Relaxed structures: Fm-3m CaS(100) on Fm-3m K2Te(110)

6 cells of CaS(100) on 2 of K2Te(110), with [011] along [001]; the film is strained by +1.1% and −4.6% in the plane and +0.8% along its normal. The learned potential PET-MAD placed the film on the substrate, for up to three pairs of terminations. DFT then relaxed up to 6 Å on each side of the interface, with the rest of the substrate held and the rest of the film rigid, and the same atoms of each slab alone.

The interface (42 Ca, 28 K, 42 S and 14 Te atoms), relaxed in r2SCAN+rVV10:
126
Lattice="0 8.1311 0 -11.4991 0 0 0 0 51.2" pbc="T T F"
K -8.629 6.262 6.847
K -2.879 6.262 6.847
K -8.63 1.867 6.851
K -2.88 1.867 6.851
Te -5.755 8.13 6.917
Te -0.005 8.13 6.917
Te -8.63 4.066 9.588
Te -2.881 4.066 9.588
K -5.752 2.044 9.683
K -0.003 2.044 9.683
K -5.753 6.087 9.685
K -0.003 6.087 9.685
Te -5.75 0 12.511
Te 0 0 12.511
K -8.624 2.033 12.511
K -2.875 2.033 12.511
K -8.624 6.098 12.511
K -2.875 6.098 12.511
K -5.75 2.033 15.385
K 0 2.033 15.385
Te -8.624 4.066 15.385
Te -2.875 4.066 15.385
K -5.75 6.098 15.385
K 0 6.098 15.385
Te -5.75 0 18.26
Te 0 0 18.26
K -8.624 2.033 18.26
K -2.875 2.033 18.26
K -8.624 6.098 18.26
K -2.875 6.098 18.26
K -5.722 2.043 21.106
K -0.001 2.038 21.111
Te -8.617 4.047 21.096
K -0.011 6.043 21.088
K -5.722 6.054 21.081
Te -2.868 4.037 21.222
K -8.631 1.897 23.82
Te -11.455 8.082 23.82
Te -5.785 8.102 23.813
K -8.606 6.134 23.856
K -2.853 1.916 24.112
K -2.893 6.13 24.054
Ca -10.6 8.082 26.936
Ca -6.596 8.086 26.927
S -8.598 2.015 27.031
S -8.596 6.022 27.039
S -4.702 2.025 27.2
S -0.991 2.027 27.204
S -4.705 6.013 27.198
S -0.986 6.009 27.21
Ca -10.547 4.015 27.279
Ca -6.646 4.018 27.273
Ca -2.842 8.08 27.375
Ca -2.848 4.018 27.471
Ca -8.596 1.949 29.968
S -10.499 4.018 30.044
S -6.698 4.018 30.041
Ca -8.597 6.082 29.967
Ca -4.786 6.057 30.049
S -10.515 8.085 29.977
S -6.681 8.085 29.976
Ca -4.785 1.974 30.051
Ca -0.912 1.973 30.053
S -2.85 4.017 30.149
Ca -0.913 6.06 30.055
S -2.85 8.082 30.097
S -8.599 1.985 32.893
S -4.766 1.985 32.893
S -0.933 1.985 32.893
Ca -10.516 4.018 32.893
Ca -6.683 4.018 32.893
Ca -2.849 4.018 32.893
S -8.599 6.051 32.893
S -4.766 6.051 32.893
S -0.933 6.051 32.893
Ca -10.516 8.083 32.893
Ca -6.683 8.083 32.893
Ca -2.849 8.083 32.893
Ca -8.599 1.985 35.757
Ca -4.766 1.985 35.757
Ca -0.933 1.985 35.757
S -10.516 4.018 35.757
S -6.683 4.018 35.757
S -2.849 4.018 35.757
Ca -8.599 6.051 35.757
Ca -4.766 6.051 35.757
Ca -0.933 6.051 35.757
S -10.516 8.083 35.757
S -6.683 8.083 35.757
S -2.849 8.083 35.757
S -8.599 1.985 38.62
S -4.766 1.985 38.62
S -0.933 1.985 38.62
Ca -10.516 4.018 38.62
Ca -6.683 4.018 38.62
Ca -2.849 4.018 38.62
S -8.599 6.051 38.62
S -4.766 6.051 38.62
S -0.933 6.051 38.62
Ca -10.516 8.083 38.62
Ca -6.683 8.083 38.62
Ca -2.849 8.083 38.62
Ca -8.594 1.986 41.489
Ca -4.761 1.986 41.489
Ca -0.928 1.986 41.489
S -10.512 4.018 41.458
S -6.679 4.018 41.458
S -2.846 4.018 41.458
Ca -8.594 6.052 41.489
Ca -4.761 6.052 41.489
Ca -0.928 6.052 41.489
S -10.512 8.084 41.458
S -6.679 8.084 41.458
S -2.846 8.084 41.458
Ca -10.512 4.016 44.267
Ca -6.679 4.016 44.267
Ca -2.846 4.016 44.267
Ca -10.512 8.082 44.267
Ca -6.679 8.082 44.267
Ca -2.846 8.082 44.267
S -8.596 1.984 44.353
S -4.763 1.984 44.353
S -0.929 1.984 44.353
S -8.596 6.049 44.353
S -4.763 6.049 44.353
S -0.929 6.049 44.353

The strained slab of Fm-3m CaS(100) alone (42 Ca and 42 S atoms), relaxed in r2SCAN+rVV10:
84
Lattice="0 8.1311 0 -11.4991 0 0 0 0 30.24" pbc="T T F"
S -8.598 1.983 6.524
S -4.765 1.983 6.524
S -0.932 1.983 6.524
S -8.598 6.048 6.524
S -4.765 6.048 6.524
S -0.932 6.048 6.524
Ca -10.514 4.015 6.619
Ca -6.681 4.016 6.619
Ca -2.848 4.015 6.619
Ca -10.514 8.081 6.619
Ca -6.681 8.081 6.619
Ca -2.848 8.081 6.619
Ca -8.599 1.984 9.391
Ca -4.766 1.984 9.39
Ca -0.933 1.984 9.39
S -10.515 4.016 9.413
S -6.682 4.016 9.413
S -2.849 4.016 9.413
Ca -8.599 6.049 9.39
Ca -4.766 6.049 9.391
Ca -0.933 6.049 9.39
S -10.515 8.082 9.413
S -6.682 8.082 9.413
S -2.849 8.082 9.413
S -8.599 1.985 12.255
S -4.766 1.985 12.255
S -0.933 1.985 12.255
Ca -10.516 4.018 12.255
Ca -6.683 4.018 12.255
Ca -2.849 4.018 12.255
S -8.599 6.051 12.255
S -4.766 6.051 12.255
S -0.933 6.051 12.255
Ca -10.516 8.083 12.255
Ca -6.683 8.083 12.255
Ca -2.849 8.083 12.255
Ca -8.599 1.985 15.118
Ca -4.766 1.985 15.118
Ca -0.933 1.985 15.118
S -10.516 4.018 15.118
S -6.683 4.018 15.118
S -2.849 4.018 15.118
Ca -8.599 6.051 15.118
Ca -4.766 6.051 15.118
Ca -0.933 6.051 15.118
S -10.516 8.083 15.118
S -6.683 8.083 15.118
S -2.849 8.083 15.118
S -8.599 1.985 17.981
S -4.766 1.985 17.981
S -0.933 1.985 17.981
Ca -10.516 4.018 17.981
Ca -6.683 4.018 17.981
Ca -2.849 4.018 17.981
S -8.599 6.051 17.981
S -4.766 6.051 17.981
S -0.933 6.051 17.981
Ca -10.516 8.083 17.981
Ca -6.683 8.083 17.981
Ca -2.849 8.083 17.981
S -10.512 4.018 20.819
S -6.679 4.018 20.819
S -2.846 4.018 20.819
S -10.512 8.084 20.819
S -6.679 8.084 20.819
S -2.846 8.084 20.819
Ca -8.594 1.986 20.851
Ca -4.761 1.986 20.851
Ca -0.928 1.986 20.851
Ca -8.594 6.052 20.851
Ca -4.761 6.052 20.851
Ca -0.928 6.052 20.851
Ca -10.512 4.016 23.628
Ca -6.679 4.016 23.628
Ca -2.846 4.016 23.628
Ca -10.512 8.082 23.628
Ca -6.679 8.082 23.628
Ca -2.846 8.082 23.628
S -8.596 1.984 23.714
S -4.763 1.984 23.714
S -0.929 1.984 23.714
S -8.596 6.049 23.714
S -4.763 6.049 23.714
S -0.929 6.049 23.714
